Relaxed structures: F-43m GaP(110) on P212121 BaSiO3(001)

5 cells of GaP(110) on 4 of BaSiO3(001), with [001] along [010]; the film is strained by +2.6% and −4.9% in the plane and −0.1% along its normal. The learned potential PET-MAD placed the film on the substrate, for up to three pairs of terminations. DFT then relaxed up to 6 Å on each side of the interface, with the rest of the substrate held and the rest of the film rigid, and the same atoms of each slab alone.

The strained slab of F-43m GaP(110) alone (50 Ga and 50 P atoms), relaxed in r2SCAN+rVV10:
100
Lattice="0 5.5765 0 -18.2777 0 0 0 0 30.72" pbc="T T F"
P -17.54 2.947 6.517
P -13.883 2.945 6.519
P -10.227 2.947 6.516
P -6.572 2.947 6.517
P -2.917 2.947 6.517
Ga -12.056 1.75 7.148
Ga -8.4 1.749 7.148
Ga -1.09 1.75 7.147
Ga -15.712 1.751 7.148
Ga -4.745 1.75 7.148
Ga -17.535 4.147 8.564
Ga -13.88 4.147 8.565
Ga -10.224 4.147 8.564
Ga -6.568 4.147 8.564
Ga -2.914 4.147 8.564
P -15.708 0.003 8.662
P -12.053 0.002 8.662
P -8.396 0.001 8.662
P -4.743 0.002 8.662
P -1.086 0.002 8.662
P -17.539 2.816 10.544
P -13.884 2.816 10.544
P -10.229 2.815 10.545
P -6.573 2.816 10.545
P -2.917 2.815 10.545
Ga -15.711 1.376 10.587
Ga -12.056 1.376 10.587
Ga -8.4 1.376 10.586
Ga -4.745 1.376 10.587
Ga -1.089 1.376 10.587
P -15.715 0.002 12.481
P -12.06 0.002 12.481
P -8.404 0.002 12.481
P -4.749 0.002 12.481
P -1.093 0.002 12.481
Ga -17.543 4.148 12.481
Ga -13.887 4.148 12.481
Ga -10.232 4.148 12.481
Ga -6.576 4.148 12.481
Ga -2.92 4.148 12.481
Ga -15.715 1.359 14.401
Ga -12.059 1.359 14.401
Ga -8.404 1.359 14.401
Ga -4.748 1.359 14.401
Ga -1.093 1.359 14.401
P -17.543 2.79 14.401
P -13.887 2.79 14.401
P -10.232 2.79 14.401
P -6.576 2.79 14.401
P -2.921 2.79 14.401
P -15.715 0.002 16.321
P -12.06 0.002 16.321
P -8.404 0.002 16.321
P -4.749 0.002 16.321
P -1.093 0.002 16.321
Ga -17.543 4.148 16.322
Ga -13.887 4.148 16.322
Ga -10.232 4.148 16.322
Ga -6.576 4.148 16.322
Ga -2.92 4.148 16.322
Ga -15.715 1.359 18.242
Ga -12.059 1.359 18.242
Ga -8.404 1.359 18.242
Ga -4.748 1.359 18.242
Ga -1.093 1.359 18.242
P -17.543 2.79 18.242
P -13.887 2.79 18.242
P -10.232 2.79 18.242
P -6.576 2.79 18.242
P -2.921 2.79 18.242
Ga -17.541 4.161 20.136
Ga -13.886 4.161 20.136
Ga -10.23 4.161 20.136
Ga -6.575 4.161 20.136
Ga -2.919 4.161 20.136
P -15.715 0.026 20.177
P -12.06 0.026 20.177
P -8.404 0.026 20.177
P -4.749 0.026 20.177
P -1.093 0.026 20.177
P -17.545 2.786 22.06
P -13.89 2.786 22.06
P -10.234 2.786 22.06
P -6.579 2.786 22.06
P -2.923 2.786 22.06
Ga -15.716 1.354 22.159
Ga -12.06 1.354 22.159
Ga -8.405 1.354 22.159
Ga -4.749 1.354 22.159
Ga -1.093 1.354 22.159
Ga -17.548 4.533 23.574
Ga -13.892 4.533 23.574
Ga -10.236 4.533 23.574
Ga -6.581 4.533 23.574
Ga -2.925 4.533 23.574
P -15.721 0.152 24.204
P -12.065 0.152 24.204
P -8.41 0.152 24.204
P -4.754 0.152 24.204
P -1.099 0.152 24.204
